Relaxed structures from a DFT study of interstitial O in amorphous In-Ga oxide (In:Ga = 2:1)

They can include metastable forms and reference structures, such as a clean host or a free molecule. Learned potentials proposed many of the starting structures, and made any amorphous part.

A periodic cell (Ga24In48O109), relaxed in r2SCAN:
181
Lattice="13.2038 0 0 0 13.2038 0 0 0 13.2038" pbc="T T T"
O 12.056 0.364 0.049
O 10.998 3.023 0.017
In 4.082 5.541 0.043
In 7.217 9.073 0.03
In 2.381 1.49 0.172
O 0.112 5.687 0.16
In 7.661 5.422 0.284
In 5.463 2.473 0.391
O 8.843 0.632 0.503
Ga 4.65 10.877 0.504
O 10.116 5.603 0.62
O 2.866 10.363 0.666
O 5.754 4.444 0.758
In 10.263 7.646 0.866
In 12.419 10.149 0.855
Ga 12.266 1.975 0.957
O 8.356 3.558 1.069
In 10.417 12.587 1.097
Ga 1.846 11.846 1.164
O 12.168 8.175 1.291
Ga 2.825 8.61 1.253
O 3.577 2.624 1.501
O 6.184 0.885 1.565
O 6.718 6.513 1.937
O 2.579 0.118 2.043
In 0.073 6.527 1.997
O 3.775 5.352 2.134
In 10.087 4.174 2.191
O 7.325 9.346 2.175
O 0.573 11.086 2.221
O 11.024 10.891 2.28
O 5.046 11.222 2.278
O 11.716 0.531 2.49
O 11.913 3.004 2.537
O 1.474 8.081 2.455
O 4.115 8.407 2.558
In 8.008 1.064 2.669
Ga 5.632 5.229 2.719
O 8.826 12.383 2.669
Ga 2.815 3.766 2.804
O 9.618 8.179 2.83
O 11.701 5.568 2.944
In 4.736 13.164 2.853
Ga 7.941 7.374 3.003
In 9.069 10.349 2.956
O 1.461 5.255 3.217
O 1.424 2.566 3.31
O 8.848 5.649 3.448
O 9.41 2.38 3.463
In 5.616 9.58 3.504
O 6.647 3.955 3.619
In 3.059 6.844 3.6
In 12.383 12.08 3.619
Ga 1.996 0.899 3.732
Ga 11.066 1.637 3.878
In 13.131 3.984 4.076
In 0.755 9.246 4.11
O 6.308 0.656 4.195
O 4.894 6.122 4.281
O 3.851 3.423 4.352
In 10.647 6.453 4.536
O 7.027 8.04 4.498
O 3.533 0.256 4.558
O 0.781 13.172 4.749
Ga 8.076 4.493 4.847
O 12.473 10.464 4.838
In 5.71 2.554 4.851
O 12.348 7.911 4.873
O 6.645 10.964 4.897
O 11.174 0 5.022
O 9.581 10.31 4.981
O 2.233 10.343 5.08
O 1.97 7.673 5.207
O 12.049 2.502 5.261
O 4.57 8.887 5.408
O 12.202 5.263 5.526
Ga 11.152 9.273 5.542
Ga 6.807 12.664 5.602
O 9.643 4.899 5.741
Ga 5.837 6.838 5.658
O 8.422 0.301 5.907
O 7.52 2.967 5.9
O 9.837 7.836 5.991
In 7.752 9.465 5.965
O 1.398 4.505 6.108
O 7.208 5.704 6.148
In 2.399 12.194 6.106
In 0.45 6.567 6.157
In 3.403 4.181 6.251
In 9.947 12.094 6.331
In 12.648 0.709 6.442
Ga 2.945 9.137 6.362
O 5.525 8.51 6.493
In 11.121 3.894 6.816
O 4.933 2.809 6.853
O 4.668 5.727 6.926
Ga 8.371 1.805 7.126
O 11.171 10.197 7.177
O 5.928 13.054 7.225
O 8.4 11.031 7.313
O 3.008 0.582 7.41
In 8.871 6.54 7.408
O 3.268 10.683 7.417
O 10.141 2.214 7.533
O 0.701 12.357 7.454
Ga 4.683 1.138 7.709
O 0.542 1.93 7.719
Ga 0.98 3.703 7.83
In 6.248 4.443 7.779
O 2.627 7.982 7.802
O 7.817 8.431 7.829
O 11.261 12.91 7.873
O 13.14 7.238 8.007
O 12.605 4.422 8.245
O 10.122 5.116 8.332
O 2.655 4.216 8.471
In 9.671 9.557 8.504
O 7.529 3.037 8.555
In 12.512 11.228 8.555
O 8.317 0.549 8.676
In 3.787 6.4 8.714
In 7.203 11.937 8.824
O 7.472 5.792 8.912
In 1.519 0.493 8.974
Ga 1.219 8.038 9.104
O 5.72 10.429 9.087
Ga 3.896 10.692 9.103
O 10.163 7.67 9.246
In 10.384 1.096 9.322
In 11.8 6.079 9.283
Ga 6.788 8.878 9.378
O 4.906 1.69 9.497
O 0.609 9.742 9.532
O 5.291 7.669 9.621
O 5.047 4.85 9.669
In 8.867 4.426 9.86
O 8.236 10.32 9.915
O 11.092 10.377 9.918
O 3.094 12.321 9.887
In 7.137 1.695 10.091
O 2.456 7.043 10.24
In 3.572 3.354 10.298
O 0.13 12.376 10.336
O 1.823 2.058 10.393
O 12.127 1.564 10.548
Ga 6.391 6.161 10.537
O 9.217 2.504 10.616
O 13.032 7.202 10.64
O 3.246 9.856 10.622
O 6.543 12.884 10.653
O 7.585 7.833 10.763
O 10.188 12.925 10.92
In 4.485 0.13 11.033
O 13.035 4.434 10.99
O 10.301 5.728 11
Ga 9.39 7.42 10.986
In 12.272 9.075 11.059
Ga 0.241 2.655 11.189
In 1.626 11.101 11.191
In 4.099 8.174 11.435
In 9.609 10.931 11.405
O 7.532 4.916 11.46
Ga 11.972 13.098 11.489
In 1.275 5.965 11.672
O 2.855 4.569 11.898
O 10.409 8.611 12.027
O 4.029 1.893 12.089
O 5.396 6.639 12.095
O 6.935 1.832 12.191
O 0.465 9.848 12.411
In 11.58 4.899 12.489
In 9.042 2.428 12.678
O 1.901 12.668 12.723
O 5.262 9.414 12.828
O 11.173 11.241 12.754
In 7.107 12.891 12.844
O 8.066 10.995 12.887
O 5.006 12.451 12.892
O 0.583 2.445 13.09
O 2.836 7.38 13.081
O 8.38 7.428 13.187

A periodic cell (Ga24In48O109), relaxed in HSE06:
181
Lattice="13.2038 0 0 0 13.2038 0 0 0 13.2038" pbc="T T T"
O 12.02 0.324 0.019
In 4.081 5.55 0.049
O 8.349 7.46 0.026
O 0.118 5.713 0.136
In 7.218 9.115 0.09
In 2.373 1.488 0.182
In 7.629 5.457 0.269
In 5.437 2.478 0.398
O 8.821 0.639 0.498
Ga 4.642 10.886 0.511
O 10.169 5.625 0.61
O 2.864 10.367 0.686
O 5.745 4.446 0.754
In 10.262 7.657 0.832
Ga 12.229 1.949 0.921
In 12.391 10.154 0.882
O 8.377 3.628 1.033
In 10.384 12.573 1.107
Ga 1.839 11.852 1.158
O 12.161 8.18 1.287
Ga 2.829 8.617 1.277
O 3.542 2.657 1.482
O 6.151 0.917 1.599
O 2.574 0.126 2.039
In 0.068 6.531 1.978
O 6.728 6.51 1.962
O 3.785 5.362 2.142
In 10.082 4.199 2.175
O 7.316 9.389 2.208
O 0.554 11.115 2.198
O 11.026 10.91 2.333
O 5.031 11.227 2.289
O 11.705 0.519 2.469
O 11.885 2.997 2.497
O 1.466 8.077 2.469
O 4.102 8.421 2.593
O 8.788 12.351 2.64
In 7.987 1.022 2.675
Ga 5.629 5.242 2.733
Ga 2.812 3.769 2.819
O 9.608 8.195 2.788
In 4.728 13.155 2.877
O 11.726 5.559 2.951
Ga 7.96 7.37 3.016
In 9.09 10.336 2.982
O 1.458 5.241 3.199
O 1.43 2.562 3.343
O 9.394 2.345 3.411
O 8.878 5.655 3.458
In 5.615 9.588 3.514
O 6.65 3.982 3.639
In 3.057 6.84 3.602
In 12.38 12.068 3.623
Ga 1.98 0.882 3.733
Ga 11.049 1.623 3.85
In 13.11 3.968 4.032
O 6.289 0.661 4.218
In 0.753 9.207 4.15
O 4.89 6.136 4.294
O 3.867 3.429 4.358
O 7.044 8.048 4.508
O 3.503 0.216 4.554
In 10.68 6.415 4.557
O 0.766 13.158 4.749
O 12.458 10.429 4.814
In 5.728 2.572 4.855
Ga 8.087 4.5 4.856
O 12.362 7.885 4.903
O 6.618 10.973 4.928
O 9.564 10.288 5.007
O 11.167 13.188 5.014
O 2.199 10.325 5.128
O 12.03 2.485 5.23
O 1.981 7.649 5.213
O 4.583 8.909 5.431
O 12.235 5.222 5.52
Ga 11.152 9.252 5.558
Ga 6.796 12.673 5.624
O 9.669 4.867 5.725
Ga 5.857 6.833 5.657
O 8.418 0.294 5.923
O 7.531 2.963 5.895
O 9.875 7.795 5.986
In 7.726 9.489 5.979
O 1.437 4.521 6.127
In 2.392 12.18 6.121
O 7.228 5.707 6.157
In 0.468 6.536 6.152
In 3.426 4.188 6.256
In 9.946 12.091 6.332
In 12.646 0.704 6.424
Ga 2.956 9.138 6.384
O 5.517 8.502 6.474
O 4.941 2.809 6.849
In 11.13 3.877 6.812
O 4.686 5.721 6.944
Ga 8.367 1.807 7.129
O 11.173 10.197 7.183
O 5.934 13.068 7.246
O 8.402 11.042 7.324
O 3.023 0.559 7.416
In 8.886 6.55 7.415
O 3.277 10.684 7.437
O 10.131 2.221 7.546
O 0.695 12.358 7.458
Ga 4.685 1.148 7.719
O 0.562 1.923 7.678
Ga 0.992 3.696 7.818
In 6.251 4.452 7.795
O 2.641 7.981 7.814
O 7.834 8.444 7.82
O 11.26 12.912 7.859
O 13.174 7.2 8
O 12.608 4.397 8.24
O 10.126 5.111 8.319
O 2.662 4.204 8.476
In 9.68 9.566 8.505
O 7.513 3.032 8.557
In 12.509 11.233 8.562
O 8.312 0.555 8.69
In 3.808 6.418 8.724
In 7.204 11.942 8.831
O 7.487 5.783 8.905
In 1.53 0.5 8.952
Ga 1.221 8.032 9.106
O 5.733 10.432 9.099
Ga 3.908 10.699 9.122
O 10.176 7.664 9.195
In 10.367 1.093 9.31
In 11.815 6.067 9.258
Ga 6.807 8.88 9.377
O 4.895 1.708 9.506
O 0.606 9.739 9.529
O 5.304 7.682 9.636
O 5.051 4.864 9.666
In 8.875 4.418 9.85
O 8.253 10.325 9.906
O 11.101 10.364 9.927
O 3.105 12.325 9.901
In 7.128 1.704 10.095
O 2.469 7.049 10.245
In 3.567 3.368 10.291
O 0.145 12.396 10.322
O 1.822 2.067 10.363
O 12.127 1.599 10.508
Ga 6.404 6.17 10.535
O 9.191 2.499 10.623
O 13.046 7.202 10.614
O 3.25 9.864 10.64
O 6.528 12.906 10.642
O 7.619 7.809 10.73
Ga 9.417 7.399 10.925
O 10.238 12.905 10.89
In 4.479 0.146 11.042
O 13.054 4.438 10.994
O 10.323 5.709 10.964
In 12.28 9.064 11.06
Ga 0.253 2.664 11.172
In 1.623 11.111 11.187
In 9.606 10.94 11.396
Ga 11.999 13.165 11.443
O 7.553 4.939 11.452
In 4.111 8.185 11.453
In 1.282 5.962 11.655
O 2.869 4.587 11.891
O 10.432 8.54 11.993
O 4.011 1.89 12.1
O 5.391 6.634 12.09
O 6.913 1.838 12.198
O 0.408 9.921 12.403
In 11.59 4.899 12.476
In 9.02 2.443 12.685
O 1.913 12.67 12.721
O 8.017 11.011 12.833
In 7.095 12.904 12.827
O 5.266 9.414 12.86
O 11.024 11.147 12.864
O 5.016 12.448 12.886
O 0.565 2.397 13.067
O 2.861 7.398 13.099
O 10.997 3.013 13.165

A periodic cell (Ga24In48O109, charge -1, net moment 1 μB), relaxed in r2SCAN:
181
Lattice="13.2038 0 0 0 13.2038 0 0 0 13.2038" pbc="T T T"
O 12.16 0.406 0.089
O 11.04 2.979 0.074
In 4.075 5.503 0.059
O 0.039 5.672 0.123
In 2.434 1.47 0.189
In 7.677 5.38 0.342
O 8.911 0.564 0.37
In 5.546 2.481 0.38
O 9.878 5.337 0.541
Ga 4.804 10.759 0.656
O 5.788 4.46 0.771
In 12.417 10.126 0.829
O 2.985 10.282 0.777
Ga 12.359 2.022 1.045
O 12.073 8.147 1.049
In 10.517 12.656 1.072
O 8.273 3.252 1.184
Ga 1.983 11.794 1.16
In 10.233 7.309 1.253
Ga 2.894 8.518 1.377
O 6.224 0.841 1.503
O 3.66 2.626 1.458
O 7.449 9.485 1.938
O 2.69 0.075 2.047
O 6.719 6.535 1.98
In 0.044 6.563 1.958
O 3.762 5.375 2.143
O 0.66 11.069 2.218
In 10.058 4.085 2.258
O 11.094 10.942 2.257
O 5.083 11.174 2.44
O 11.836 0.618 2.521
In 8.067 1.229 2.503
O 1.415 8.088 2.48
O 11.974 3.137 2.613
O 11.397 5.973 2.626
O 8.937 12.533 2.65
Ga 2.861 3.755 2.732
Ga 5.584 5.299 2.791
Ga 7.585 7.855 2.873
O 3.978 8.392 2.862
In 9.075 10.479 2.853
In 4.838 13.167 2.859
O 9.441 8.158 3.032
O 1.466 2.495 3.12
O 1.381 5.208 3.061
O 8.914 5.432 3.439
O 9.478 2.35 3.54
O 6.61 4.014 3.642
In 12.441 12.111 3.617
Ga 2.108 0.914 3.719
In 2.856 6.732 3.828
Ga 11.111 1.637 3.939
In 1.188 9.641 3.948
In 5.003 9.802 4.109
O 6.396 0.735 4.166
In 0.132 3.846 4.193
O 3.841 3.422 4.307
O 4.797 6.099 4.332
In 10.493 6.564 4.477
O 6.799 8.274 4.503
O 3.658 0.375 4.575
O 0.895 13.18 4.745
In 5.707 2.593 4.843
O 12.113 7.926 4.844
O 12.738 10.482 4.819
O 2.929 10.564 4.795
Ga 8.037 4.628 4.881
O 9.696 10.476 4.86
O 11.264 13.193 5.028
O 6.559 11.033 5.052
O 12.056 2.48 5.337
O 12.225 5.269 5.287
O 1.82 8.156 5.291
Ga 11.221 9.412 5.463
Ga 6.835 12.769 5.609
O 2.032 5.75 5.691
Ga 5.656 6.969 5.682
O 8.452 0.391 5.949
O 7.527 3.107 5.948
O 9.588 5.165 5.89
O 4.714 8.57 5.907
In 7.919 9.501 5.862
O 1.401 3.511 5.989
O 7.128 5.888 6.105
In 0.228 6.798 6.124
O 9.67 8.086 6.071
In 2.529 12.244 6.099
In 3.379 4.215 6.224
In 9.983 12.186 6.35
In 12.726 0.725 6.476
Ga 3.037 9.009 6.508
O 4.94 2.85 6.843
In 11.13 4.011 6.755
O 4.684 5.758 7.009
O 11.212 10.308 7.098
Ga 8.398 1.903 7.154
O 5.931 13.121 7.23
O 8.463 11.059 7.265
O 3.002 0.628 7.439
In 8.826 6.629 7.444
O 0.764 12.358 7.418
O 10.165 2.323 7.546
O 3.118 10.623 7.453
Ga 4.685 1.202 7.721
In 6.269 4.498 7.735
O 7.604 8.477 7.747
Ga 0.958 3.601 7.84
O 2.584 7.897 7.928
O 11.309 12.97 7.879
O 0.332 1.892 8.018
O 12.755 4.716 7.972
O 12.979 7.489 7.991
O 10.159 5.119 8.38
In 9.687 9.573 8.415
O 2.613 4.208 8.461
In 12.563 11.242 8.527
O 7.522 3.085 8.577
O 8.349 0.59 8.68
In 3.73 6.326 8.79
In 7.222 11.952 8.778
O 7.467 5.828 8.944
In 1.533 0.462 9.034
O 5.689 10.459 9.025
Ga 3.872 10.676 9.114
In 11.768 6.165 9.243
O 10.002 7.672 9.191
Ga 1.163 8.031 9.161
In 10.447 1.151 9.323
Ga 6.75 8.9 9.357
O 4.905 1.687 9.518
O 5.269 7.663 9.648
O 0.648 9.776 9.581
O 5.044 4.82 9.702
O 8.241 10.342 9.833
O 11.134 10.378 9.809
In 8.876 4.471 9.883
O 3.114 12.309 9.885
In 7.138 1.703 10.073
In 3.586 3.319 10.312
O 2.435 7.028 10.337
O 0.166 12.389 10.344
O 1.859 2.028 10.462
O 12.127 1.567 10.644
O 9.264 2.553 10.613
Ga 6.357 6.15 10.555
O 13.032 7.228 10.602
O 6.544 12.875 10.618
O 3.289 9.859 10.666
O 13.005 4.396 10.947
O 7.542 7.938 10.851
O 10.225 12.935 10.877
O 10.334 5.82 11.011
In 4.509 0.06 11.081
Ga 9.37 7.479 11.053
In 12.265 9.111 11.08
Ga 0.269 2.634 11.241
In 1.641 11.08 11.198
In 9.675 10.931 11.326
O 7.548 4.943 11.486
In 4.1 8.166 11.497
Ga 11.987 13.068 11.536
In 1.237 5.905 11.665
O 2.841 4.525 11.915
O 10.335 8.815 11.884
O 4.089 1.832 12.11
O 5.377 6.598 12.103
O 6.974 1.822 12.155
O 0.511 9.826 12.43
In 11.526 4.856 12.472
In 9.089 2.406 12.661
O 11.296 11.325 12.676
O 1.987 12.627 12.729
O 8.136 11.007 12.776
In 7.147 12.858 12.786
O 5.342 9.317 12.903
O 5.084 12.304 12.917
In 7.37 9.056 12.988
O 0.653 2.475 13.136
O 2.881 7.358 13.165
O 8.527 7.387 13.193

A periodic cell (Ga24In48O109, charge -1, net moment 1 μB), relaxed in HSE06:
181
Lattice="13.2038 0 0 0 13.2038 0 0 0 13.2038" pbc="T T T"
O 8.543 7.395 0.007
O 12.095 0.42 0.058
O 11.025 2.995 0.085
In 4.077 5.498 0.066
O 0.038 5.701 0.073
In 2.443 1.458 0.197
O 8.897 0.541 0.33
In 7.683 5.377 0.348
In 5.543 2.482 0.375
O 9.875 5.334 0.547
Ga 4.818 10.774 0.663
O 5.795 4.459 0.753
In 12.397 10.119 0.808
O 3.005 10.291 0.801
Ga 12.355 2.005 1.023
O 12.056 8.154 1.085
In 10.506 12.645 1.055
O 8.272 3.23 1.152
Ga 1.981 11.789 1.162
In 10.238 7.281 1.279
O 3.643 2.657 1.431
Ga 2.917 8.524 1.388
O 6.197 0.871 1.537
In 0.086 6.559 1.907
O 7.543 9.473 1.937
O 2.696 0.071 2.042
O 6.772 6.516 2.024
In 10.077 4.002 2.197
O 3.788 5.38 2.152
O 11.082 10.938 2.232
O 0.655 11.052 2.198
O 11.864 0.57 2.509
In 8.061 1.2 2.465
O 1.428 8.077 2.475
O 5.101 11.176 2.452
O 11.998 3.091 2.597
O 11.469 5.927 2.572
O 8.92 12.516 2.596
Ga 2.888 3.752 2.75
Ga 5.585 5.328 2.823
Ga 7.601 7.869 2.902
O 3.969 8.407 2.889
In 9.1 10.489 2.873
In 4.85 13.159 2.89
O 1.403 5.202 3.057
O 9.459 8.048 3.1
O 1.504 2.489 3.157
O 9.508 2.269 3.46
O 9.016 5.288 3.456
In 12.436 12.076 3.616
Ga 2.1 0.879 3.716
O 6.619 4.064 3.673
In 2.852 6.734 3.837
Ga 11.138 1.598 3.918
In 1.205 9.636 3.931
In 4.982 9.813 4.131
O 6.381 0.747 4.198
In 0.146 3.821 4.178
O 3.881 3.429 4.319
O 4.786 6.132 4.352
In 10.569 6.457 4.397
O 6.806 8.296 4.52
O 3.637 0.325 4.571
O 12.705 10.4 4.736
O 0.889 13.15 4.744
O 2.906 10.552 4.82
In 5.757 2.625 4.853
Ga 8.059 4.65 4.908
O 9.668 10.478 4.857
O 11.995 7.874 4.96
O 11.279 13.172 5.025
O 6.514 11.053 5.085
O 12.047 2.47 5.322
O 12.247 5.23 5.271
O 1.788 8.143 5.283
Ga 11.173 9.42 5.497
Ga 6.832 12.784 5.634
O 2.02 5.736 5.71
Ga 5.657 6.988 5.71
O 7.59 3.108 5.927
O 9.607 5.307 5.924
O 4.683 8.573 5.893
In 7.852 9.539 5.918
O 8.456 0.391 5.966
O 1.418 3.556 5.976
O 7.116 5.876 6.117
In 0.213 6.782 6.127
In 2.531 12.239 6.114
In 3.398 4.218 6.227
O 9.645 8.331 6.384
In 9.992 12.202 6.361
In 12.728 0.735 6.473
Ga 3.014 9.01 6.505
O 4.968 2.862 6.841
In 11.109 4.04 6.76
O 4.678 5.765 7.028
O 11.261 10.424 7.068
Ga 8.407 1.911 7.159
O 8.461 11.081 7.267
O 5.949 13.141 7.256
O 3.03 0.612 7.445
O 0.773 12.376 7.423
In 8.782 6.677 7.476
O 3.122 10.617 7.466
O 10.162 2.359 7.555
Ga 4.7 1.217 7.727
O 7.385 8.417 7.694
Ga 0.953 3.618 7.82
In 6.25 4.523 7.778
O 2.574 7.894 7.921
O 11.317 13.017 7.876
O 0.369 1.897 7.988
O 12.733 4.715 7.969
O 12.974 7.478 7.984
In 9.744 9.558 8.341
O 10.135 5.128 8.392
O 2.606 4.21 8.457
In 12.573 11.28 8.538
O 7.505 3.095 8.571
O 8.351 0.608 8.687
In 3.733 6.352 8.803
In 7.243 11.947 8.786
In 1.551 0.475 9.02
O 7.455 5.832 8.967
O 5.69 10.483 9.072
Ga 3.873 10.683 9.129
In 11.735 6.185 9.222
O 9.961 7.675 9.204
Ga 1.155 8.03 9.151
In 10.441 1.164 9.318
Ga 6.737 8.903 9.354
O 4.899 1.71 9.523
O 0.65 9.775 9.574
O 5.029 4.835 9.708
O 5.245 7.672 9.69
O 8.277 10.304 9.768
O 11.154 10.354 9.774
In 8.867 4.485 9.894
O 3.12 12.316 9.902
In 7.132 1.714 10.062
In 3.572 3.331 10.301
O 2.416 7.03 10.331
O 0.175 12.394 10.342
O 1.858 2.032 10.447
O 12.116 1.558 10.633
O 9.252 2.565 10.613
Ga 6.349 6.168 10.579
O 13.015 7.215 10.576
O 6.541 12.889 10.593
O 3.284 9.865 10.683
O 10.229 12.904 10.829
O 7.534 7.952 10.865
O 13.001 4.366 10.961
O 10.332 5.824 11.015
In 4.517 0.072 11.078
Ga 9.366 7.488 11.053
In 12.275 9.101 11.053
Ga 0.265 2.608 11.234
In 1.635 11.083 11.197
In 9.688 10.9 11.281
O 7.553 4.969 11.495
In 4.101 8.18 11.524
Ga 11.969 13.056 11.514
In 1.226 5.871 11.613
O 2.852 4.542 11.903
O 10.353 8.817 11.86
O 4.082 1.816 12.118
O 6.959 1.808 12.142
O 5.366 6.604 12.12
O 0.486 9.838 12.412
In 11.519 4.863 12.464
In 9.082 2.387 12.646
O 8.125 10.987 12.697
O 11.279 11.324 12.664
O 1.979 12.619 12.738
In 7.162 12.839 12.726
O 5.361 9.317 12.94
O 5.119 12.299 12.902
In 7.385 9.052 12.985
O 0.653 2.428 13.124
O 2.912 7.37 13.184

A periodic cell (Ga24In48O109, charge -2), relaxed in r2SCAN:
181
Lattice="13.2038 0 0 0 13.2038 0 0 0 13.2038" pbc="T T T"
O 12.149 0.408 0.092
O 11.034 2.987 0.109
In 4.085 5.499 0.055
In 2.423 1.478 0.168
O 0.021 5.71 0.161
O 8.901 0.568 0.346
In 7.697 5.386 0.333
In 5.533 2.477 0.37
O 9.885 5.349 0.561
Ga 4.82 10.753 0.65
O 5.805 4.452 0.771
In 12.408 10.134 0.816
O 2.995 10.293 0.796
Ga 12.354 2.025 1.073
O 12.082 8.164 1.124
In 10.492 12.665 1.051
O 8.286 3.252 1.185
Ga 1.999 11.814 1.166
In 10.239 7.316 1.288
O 3.629 2.672 1.408
Ga 2.884 8.53 1.393
O 6.214 0.849 1.5
O 7.448 9.47 1.923
O 6.748 6.52 1.963
In 0.047 6.569 2.022
O 2.718 0.084 2.052
O 3.787 5.391 2.125
O 11.06 10.96 2.217
O 0.645 11.101 2.183
In 10.064 4.091 2.276
O 5.159 11.179 2.414
O 11.793 0.641 2.51
In 8.042 1.259 2.528
O 1.452 8.088 2.574
O 8.901 12.545 2.632
O 11.972 3.139 2.663
Ga 2.811 3.777 2.686
O 11.388 5.968 2.654
Ga 5.636 5.24 2.757
O 4.014 8.411 2.846
In 9.053 10.49 2.841
Ga 7.573 7.85 2.886
In 4.845 13.151 2.866
O 1.378 5.161 3.018
O 9.426 8.161 3.05
O 1.44 2.479 3.086
O 8.893 5.428 3.449
O 9.46 2.368 3.569
O 6.622 3.92 3.616
In 12.419 12.149 3.579
Ga 2.13 0.945 3.729
In 2.974 6.718 3.754
Ga 11.112 1.677 3.947
In 1.244 9.765 3.956
In 4.983 9.842 4.121
O 6.412 0.745 4.16
O 3.808 3.504 4.253
In 0.196 3.834 4.286
O 4.921 6.089 4.277
In 10.493 6.538 4.512
O 6.79 8.296 4.513
O 3.716 0.52 4.571
O 3.009 10.796 4.575
O 12.681 10.509 4.73
O 0.917 13.178 4.73
In 5.603 2.575 4.837
O 12.078 7.917 4.823
O 9.684 10.477 4.848
Ga 8.025 4.579 4.875
O 11.271 0.009 5.023
O 6.552 11.044 5.073
O 12.044 2.483 5.366
O 12.29 5.29 5.353
Ga 11.234 9.428 5.414
O 2.192 6.046 5.543
O 1.569 8.599 5.592
Ga 6.838 12.786 5.606
Ga 5.66 6.96 5.681
O 4.631 8.531 5.847
O 9.594 5.104 5.873
In 7.925 9.499 5.86
O 8.461 0.387 5.951
O 7.461 3.092 5.972
O 1.424 3.346 6.02
In 3.252 4.334 6.138
O 7.142 5.875 6.098
In 0.329 6.89 6.054
O 9.649 8.072 6.084
In 2.556 12.243 6.083
In 9.996 12.186 6.339
In 12.762 0.717 6.466
Ga 3.027 8.95 6.63
O 4.848 2.886 6.819
In 11.141 3.996 6.771
O 4.683 5.759 7.006
O 11.224 10.284 7.073
Ga 8.376 1.895 7.157
O 5.934 13.159 7.221
O 8.479 11.051 7.264
In 8.81 6.613 7.44
O 3.199 10.629 7.42
O 0.783 12.311 7.397
O 3.007 0.584 7.453
O 10.136 2.322 7.561
Ga 4.667 1.236 7.699
In 6.245 4.466 7.695
O 7.581 8.468 7.742
Ga 0.96 3.511 7.816
O 11.319 12.952 7.866
O 13.052 7.345 8.006
O 0.301 1.812 8.082
O 12.704 4.537 8.088
O 2.651 7.889 8.059
O 10.136 5.131 8.37
In 9.696 9.549 8.393
O 2.573 4.224 8.497
In 12.572 11.217 8.501
O 7.498 3.075 8.584
O 8.344 0.579 8.682
In 3.727 6.26 8.823
In 7.229 11.944 8.771
O 7.444 5.805 8.932
In 1.534 0.421 9.044
O 5.697 10.453 9.038
Ga 3.88 10.672 9.114
In 11.794 6.097 9.246
O 10.013 7.664 9.198
Ga 1.162 7.974 9.203
In 10.458 1.142 9.31
Ga 6.754 8.887 9.363
O 4.889 1.681 9.508
O 0.647 9.739 9.572
O 5.043 4.791 9.722
O 5.277 7.645 9.66
O 8.248 10.328 9.821
O 11.137 10.367 9.786
In 8.866 4.46 9.869
O 3.11 12.289 9.893
In 7.132 1.693 10.073
In 3.561 3.306 10.31
O 0.163 12.363 10.344
O 2.444 6.99 10.399
O 1.851 1.996 10.492
Ga 6.358 6.137 10.548
O 9.263 2.547 10.61
O 13.029 7.206 10.62
O 6.545 12.868 10.614
O 12.107 1.554 10.666
O 3.289 9.849 10.663
O 7.556 7.929 10.851
O 10.221 12.923 10.859
O 13.004 4.389 10.997
O 10.339 5.8 11.014
In 4.511 0.055 11.07
Ga 9.39 7.47 11.053
In 12.267 9.1 11.058
Ga 0.253 2.619 11.246
In 1.638 11.062 11.203
In 9.677 10.922 11.306
O 7.555 4.94 11.485
In 4.098 8.153 11.496
Ga 11.98 13.048 11.54
In 1.233 5.889 11.712
O 2.839 4.501 11.942
O 10.352 8.815 11.884
O 4.09 1.818 12.101
O 5.388 6.592 12.108
O 6.967 1.825 12.151
O 0.509 9.803 12.427
In 11.527 4.863 12.5
O 11.308 11.33 12.644
In 9.09 2.414 12.657
O 1.988 12.627 12.726
O 8.143 11.003 12.767
In 7.144 12.857 12.788
O 5.349 9.317 12.883
O 5.085 12.298 12.903
In 7.378 9.047 12.979
O 0.635 2.473 13.146
O 2.885 7.367 13.188
O 8.557 7.393 13.182
